Relaxed structures from a DFT study of a Si dangling bond (backed by three Si, a model of the Pb1 centre) near the interface of Si4O5N2 on Si(001)

They can include metastable forms and reference structures, such as a clean host or a free molecule. Learned potentials proposed many of the starting structures, and made any amorphous part.

A reaction's end (H6N22O54Si154), relaxed in HSE06:
236
Lattice="11.5491 0 0 0 11.5491 0 -0.5436 -0.5228 28.8671" pbc="T T T"
O 10.914 7.281 0.16
O 3.299 11.319 0.343
O 0.391 11.352 0.326
Si 10.299 11.416 0.521
Si 9.3 3.83 0.572
O 5.15 6.03 0.612
Si 4.94 11.248 0.632
Si 2.196 3.564 0.663
Si 4.572 7.538 0.676
Si 5.18 3.29 0.83
Si 9.474 7.443 0.999
Si 2.273 7.583 1.04
Si 1.843 11.351 1.137
Si 9.566 1.787 1.829
O 5.551 8.074 1.86
Si 1.798 5.522 2.044
Si 9.556 9.573 1.971
Si 5.48 1.46 2.136
Si 5.466 5.237 2.05
Si 1.843 1.83 2.241
Si 9.381 5.512 2.227
Si 5.532 9.665 2.299
Si 1.816 9.422 2.394
Si 7.581 1.719 3.267
Si 11.358 1.86 3.422
Si 7.393 5.599 3.422
Si 11.402 5.556 3.436
Si 7.618 9.649 3.396
Si 3.65 5.561 3.522
Si 11.337 9.453 3.527
Si 3.7 1.724 3.64
Si 3.688 9.568 3.751
Si 7.497 3.646 4.74
Si 7.499 7.606 4.708
Si 7.583 -0.067 4.822
Si 11.354 7.495 4.821
Si 11.363 11.448 4.79
Si 3.702 3.685 4.925
Si 11.378 3.702 4.869
Si 3.698 7.514 4.884
Si 3.642 11.449 5.061
Si 9.406 7.53 6.142
Si 9.477 -0.105 6.197
Si 1.747 3.683 6.243
Si 5.646 3.671 6.223
Si 9.413 3.698 6.169
Si 1.734 7.533 6.193
Si 5.643 7.555 6.19
Si 5.66 11.426 6.226
Si 1.666 -0.114 6.26
Si 9.418 5.628 7.544
Si 1.708 9.475 7.539
Si 9.444 9.478 7.512
Si 1.724 1.781 7.617
Si 5.628 1.765 7.598
Si 9.455 1.792 7.575
Si 1.746 5.628 7.583
Si 5.65 5.626 7.556
Si 5.619 9.482 7.555
Si 3.68 1.753 8.923
Si 7.538 1.759 8.947
Si 3.699 5.634 8.918
Si 11.354 5.633 8.928
Si 3.649 9.497 8.871
Si 7.54 9.491 8.912
Si 11.357 9.487 8.905
Si 11.365 1.78 8.962
Si 7.534 5.631 8.953
Si -0.174 -0.16 10.313
Si 3.66 -0.168 10.285
Si 7.526 -0.159 10.323
Si -0.174 3.698 10.295
Si 3.686 3.678 10.26
Si 7.523 3.683 10.277
Si -0.173 7.589 10.272
Si 3.661 7.599 10.254
Si 7.533 7.585 10.281
Si 9.438 3.647 11.617
Si 1.773 3.662 11.634
Si 5.599 3.686 11.627
Si 9.464 7.611 11.629
Si 5.583 7.664 11.607
Si 1.764 -0.169 11.687
Si 5.566 -0.159 11.662
Si 9.458 -0.153 11.684
Si 1.748 7.564 11.653
Si 9.484 5.618 12.838
Si 5.538 5.697 12.84
Si 5.565 1.761 13.015
Si 1.757 5.592 12.959
Si 1.748 1.76 13.056
Si 9.445 1.765 13.054
Si 1.804 9.464 13.079
Si 5.616 9.525 13.111
Si 9.449 9.497 13.076
Si 7.516 5.779 14.031
Si -0.211 5.444 14.245
Si 3.698 5.675 14.302
Si -0.182 1.716 14.437
Si 7.482 1.727 14.378
Si 3.675 1.815 14.433
Si -0.152 9.424 14.4
Si 3.713 9.46 14.525
Si 7.556 9.629 14.515
Si 7.331 3.865 15.277
Si -0.123 7.366 15.528
Si 7.531 7.545 15.58
Si 3.613 3.812 15.739
Si -0.185 -0.228 15.805
Si 3.732 -0.097 15.812
Si -0.264 3.622 15.829
Si 3.741 7.469 15.865
Si 7.617 -0.009 16.056
Si 9.065 3.864 16.745
Si 5.625 4.448 16.788
Si 9.484 7.079 16.77
Si 5.787 6.798 16.943
Si 1.693 6.876 16.92
Si 1.745 0.192 17.018
H 1.729 1.692 17.012
Si 1.705 4.374 17.057
Si 5.571 -0.034 17.312
N 9.289 5.429 17.415
Si 9.678 -0.034 17.474
O 8.294 2.758 17.762
O 1.393 7.835 18.225
O 5.354 10.122 18.209
O 6.037 3.95 18.332
N 5.641 1.35 18.425
N 9.757 7.638 18.405
O 9.468 10.234 18.447
O 10.238 1.115 18.536
O 1.978 3.715 18.544
O 6.294 6.979 18.498
Si 6.896 2.598 18.596
Si 9.695 6.016 18.949
Si 1.843 -0.046 19.354
Si 9.383 8.943 19.414
O 11.125 5.458 19.465
N 3.556 -0.095 19.611
O 3.418 8.675 19.569
Si 4.425 9.95 19.554
Si 1.813 8.376 19.682
Si 4.535 1.328 19.789
N 1.043 1.493 19.942
Si 7.139 7.072 19.881
Si 10.868 1.319 20.036
Si 1.918 3.046 20.023
N 7.799 8.675 20.014
N 1.19 9.993 20.042
O 7.402 2.312 20.095
N 8.483 5.937 20.128
N 3.476 2.527 20.569
O 1.356 7.109 20.676
O 10.378 9.031 20.744
O 7.554 -0.299 20.827
Si 0.442 5.713 20.817
O 5.411 9.715 20.81
O 10.617 -0.01 20.907
O 10.147 2.486 20.906
H 6.138 6.848 20.928
O 1.319 4.304 20.963
Si 7.012 9.746 21.074
Si 7.042 1.191 21.231
Si -0.094 10.19 21.172
N 5.362 1.171 21.335
Si 9.013 5.655 21.733
N 10.748 5.886 22.031
H 2.9 0.521 22.083
Si 3.875 1.614 22.069
O 8.64 4.16 22.216
Si 9.25 2.671 22.267
O 7.981 1.669 22.452
O 8.084 6.69 22.562
O 7.304 9.263 22.604
O 0.548 10.362 22.663
Si 7.216 7.813 23.321
O 5.629 7.43 23.374
O 3.952 2.042 23.642
O 10.155 2.439 23.575
H 1.248 4.739 23.729
Si 10.952 6.17 23.722
O 10.792 7.75 24.086
Si 1.006 10.886 24.155
H 7.075 4.376 24.349
N 0.847 5.462 24.311
O 3.226 8.084 24.347
O 2.506 -0.054 24.364
O 9.635 5.545 24.452
O 0.041 0.542 24.611
Si 4.706 7.511 24.699
Si 3.582 1.042 24.912
Si 10.482 1.658 24.947
N 7.819 7.751 24.923
N 0.88 9.483 25.124
N 7.109 4.954 25.175
Si 8.377 6.095 25.316
O 4.905 0.262 25.424
O 4.608 6.028 25.383
Si 10.908 8.756 25.358
Si 2.193 8.493 25.549
O 9.784 9.906 25.467
O 9.212 0.912 25.618
N 5.37 8.619 25.835
O 11.011 2.765 25.986
Si 1.34 5.542 25.963
Si 7.05 8.833 26.043
N 7.266 10.554 26.041
O 3.042 1.96 26.129
Si 5.738 5.147 26.176
O 1.803 7.068 26.215
Si 8.896 11.013 26.267
O 2.471 4.467 26.389
Si 5.917 -0.084 26.661
O 10.897 7.909 26.729
O 2.951 9.363 26.666
N 5.096 3.679 26.804
N 8.872 6.168 26.938
Si 3.402 3.293 27.014
N -0.004 5.246 27.004
Si 4.445 9.097 27.187
O 6.462 1.297 27.308
Si -0.404 3.607 27.351
O 6.302 6.029 27.427
Si 10.461 6.508 27.424
O 7.45 8.38 27.556
Si 6.066 2.751 27.938
Si 7.632 6.798 27.946
N 5.086 10.537 27.889
O 9.218 11.014 27.859
O 0.706 2.842 28.226
O 4.37 7.896 28.247
O 9.869 3.583 28.306
O 7.42 3.422 28.506
H 1.213 7.291 28.549
N 3.182 2.996 28.729

A reaction's end (H6N22O54Si154), relaxed in HSE06:
236
Lattice="11.5491 0 0 0 11.5491 0 -0.5436 -0.5228 28.8671" pbc="T T T"
O 10.879 7.274 0.149
O 0.409 11.338 0.34
O 3.289 11.282 0.377
Si 10.295 11.405 0.53
Si 9.292 3.838 0.557
O 5.078 6.055 0.611
Si 4.958 11.246 0.649
Si 2.192 3.733 0.67
Si 4.473 7.565 0.684
Si 2.142 7.659 0.684
Si 5.16 3.323 0.823
Si 1.85 0.084 1.035
Si 9.449 7.432 0.994
Si 9.566 1.79 1.817
O 5.492 8.06 1.878
Si 5.445 5.274 2.037
Si 1.837 5.712 2.01
Si 9.58 9.549 1.981
Si 5.478 1.483 2.119
Si 9.392 5.506 2.229
H 1.786 10.636 2.206
Si 1.85 2.008 2.252
Si 5.535 9.641 2.311
Si 1.888 9.041 2.495
Si 7.581 1.715 3.26
Si 11.355 1.852 3.416
Si 7.39 5.593 3.406
Si 11.434 5.56 3.408
Si 7.631 9.632 3.397
Si 3.644 5.567 3.525
Si 11.364 9.391 3.54
Si 3.708 1.722 3.636
Si 3.726 9.536 3.805
Si 7.498 3.644 4.731
Si 7.507 7.589 4.71
Si 7.585 -0.076 4.812
Si 11.346 7.453 4.849
Si 11.393 11.42 4.768
Si 3.712 3.683 4.923
Si 11.391 3.706 4.852
Si 3.722 7.48 4.924
Si 3.633 11.449 5.062
Si 1.754 3.674 6.237
Si 5.654 3.66 6.224
Si 9.422 3.696 6.154
Si 1.74 7.518 6.206
Si 5.665 7.537 6.213
Si 9.4 7.512 6.159
Si 5.662 11.422 6.219
Si 9.491 11.43 6.174
Si 1.668 11.429 6.268
Si 1.712 9.465 7.542
Si 9.449 9.473 7.508
Si 1.727 1.778 7.618
Si 5.637 1.756 7.599
Si 9.467 1.782 7.557
Si 1.75 5.613 7.59
Si 5.662 5.608 7.569
Si 9.42 5.61 7.553
Si 5.625 9.478 7.555
Si 3.687 1.745 8.921
Si 7.552 1.748 8.94
Si 3.705 5.623 8.922
Si 11.358 5.621 8.932
Si 3.655 9.49 8.872
Si 7.546 9.489 8.912
Si 11.359 9.481 8.906
Si 11.367 1.774 8.96
Si 7.542 5.614 8.966
Si -0.171 -0.166 10.313
Si 3.664 -0.174 10.285
Si 7.534 -0.164 10.323
Si -0.171 3.688 10.298
Si 3.691 3.668 10.263
Si 7.532 3.665 10.281
Si -0.171 7.582 10.272
Si 3.665 7.591 10.254
Si 7.538 7.579 10.28
Si 9.444 3.637 11.622
Si 1.776 3.654 11.635
Si 5.605 3.674 11.628
Si 9.468 7.606 11.629
Si 5.588 7.659 11.607
Si 1.767 -0.174 11.687
Si 5.571 -0.164 11.661
Si 9.463 -0.158 11.687
Si 1.751 7.558 11.652
Si 9.487 5.612 12.838
Si 5.542 5.69 12.837
Si 5.567 1.753 13.018
Si 1.76 5.585 12.958
Si 1.75 1.754 13.058
Si 9.448 1.757 13.059
Si 1.806 9.46 13.079
Si 5.62 9.521 13.11
Si 9.453 9.493 13.078
Si 7.519 5.774 14.031
Si -0.208 5.44 14.245
Si 3.701 5.669 14.299
Si -0.179 1.712 14.441
Si 7.484 1.722 14.381
Si 3.677 1.81 14.434
Si -0.149 9.42 14.402
Si 3.716 9.457 14.524
Si 7.559 9.626 14.516
Si 7.332 3.861 15.277
Si -0.122 7.362 15.529
Si 7.533 7.542 15.578
Si 3.614 3.808 15.738
Si -0.183 -0.231 15.809
Si 3.733 -0.101 15.813
Si -0.263 3.619 15.831
Si 3.742 7.465 15.861
Si 7.619 -0.012 16.059
Si 9.065 3.861 16.746
Si 5.625 4.446 16.786
Si 9.485 7.075 16.77
Si 5.787 6.796 16.941
Si 1.695 6.873 16.918
Si 1.747 0.191 17.019
H 1.732 1.691 17.009
Si 1.706 4.371 17.058
Si 5.571 -0.034 17.314
N 9.286 5.426 17.416
Si 9.68 -0.035 17.477
O 8.293 2.756 17.764
O 1.396 7.835 18.222
O 5.351 10.122 18.211
O 6.036 3.95 18.331
N 5.64 1.349 18.428
N 9.756 7.636 18.405
O 9.471 10.232 18.448
O 10.236 1.114 18.542
O 1.978 3.713 18.545
O 6.291 6.981 18.495
Si 6.895 2.599 18.598
Si 9.689 6.014 18.949
Si 1.841 -0.045 19.355
Si 9.383 8.941 19.414
O 11.119 5.455 19.464
N 3.555 -0.094 19.614
O 3.417 8.675 19.571
Si 4.423 9.951 19.555
Si 1.812 8.375 19.68
Si 4.533 1.329 19.792
N 1.041 1.493 19.945
Si 7.134 7.076 19.88
Si 10.866 1.318 20.043
Si 1.915 3.046 20.025
N 7.797 8.678 20.012
N 1.188 9.992 20.038
O 7.399 2.318 20.099
N 8.477 5.939 20.128
N 3.474 2.529 20.572
O 1.352 7.109 20.672
O 10.377 9.029 20.744
O 7.552 -0.293 20.821
Si 0.435 5.714 20.816
O 5.41 9.719 20.811
O 10.618 -0.012 20.914
O 10.146 2.484 20.914
H 6.131 6.855 20.924
O 1.314 4.304 20.963
Si 7.012 9.752 21.071
Si 7.04 1.195 21.232
Si -0.093 10.187 21.173
N 5.361 1.173 21.339
Si 9.004 5.661 21.734
N 10.739 5.894 22.027
H 2.9 0.524 22.088
Si 3.874 1.618 22.073
O 8.633 4.164 22.215
Si 9.245 2.677 22.272
O 7.979 1.671 22.455
O 8.071 6.697 22.559
O 7.306 9.273 22.601
O 0.557 10.354 22.661
Si 7.208 7.825 23.319
O 5.62 7.452 23.375
O 3.948 2.049 23.645
O 10.144 2.453 23.586
H 1.241 4.752 23.724
Si 10.945 6.185 23.717
O 10.791 7.766 24.076
Si 1.007 10.888 24.152
H 7.058 4.398 24.335
N 0.841 5.476 24.302
O 2.505 -0.048 24.37
O 9.626 5.562 24.445
O 3.218 8.107 24.357
O 0.034 0.544 24.59
Si 4.698 7.531 24.702
Si 3.578 1.051 24.916
Si 10.488 1.663 24.948
N 7.812 7.766 24.921
N 0.876 9.497 25.135
N 7.096 4.97 25.165
Si 8.367 6.107 25.311
O 4.903 0.275 25.43
O 4.597 6.045 25.379
Si 10.901 8.767 25.352
O 9.778 9.92 25.451
O 9.221 0.924 25.637
Si 2.186 8.505 25.564
N 5.365 8.635 25.84
O 11.049 2.753 25.988
Si 1.325 5.556 25.957
Si 7.046 8.845 26.045
O 3.035 1.965 26.135
N 7.265 10.568 26.054
Si 5.726 5.159 26.168
O 1.788 7.078 26.215
Si 8.899 11.019 26.268
O 2.453 4.474 26.375
Si 5.914 -0.069 26.669
O 10.875 7.924 26.721
O 2.949 9.363 26.688
N 5.086 3.689 26.791
N 8.856 6.177 26.932
Si 3.39 3.311 27.007
N -0.031 5.256 26.979
Si 4.447 9.101 27.203
O 6.461 1.313 27.314
Si -0.419 3.623 27.34
O 6.286 6.034 27.424
Si 10.448 6.522 27.416
O 7.445 8.389 27.556
Si 6.048 2.767 27.936
Si 7.614 6.803 27.941
N 5.075 10.557 27.898
O 9.244 10.997 27.86
O 9.822 3.566 28.25
O 0.68 2.904 28.267
O 4.421 7.929 28.286
O 7.388 3.44 28.532
N 3.163 3.035 28.722
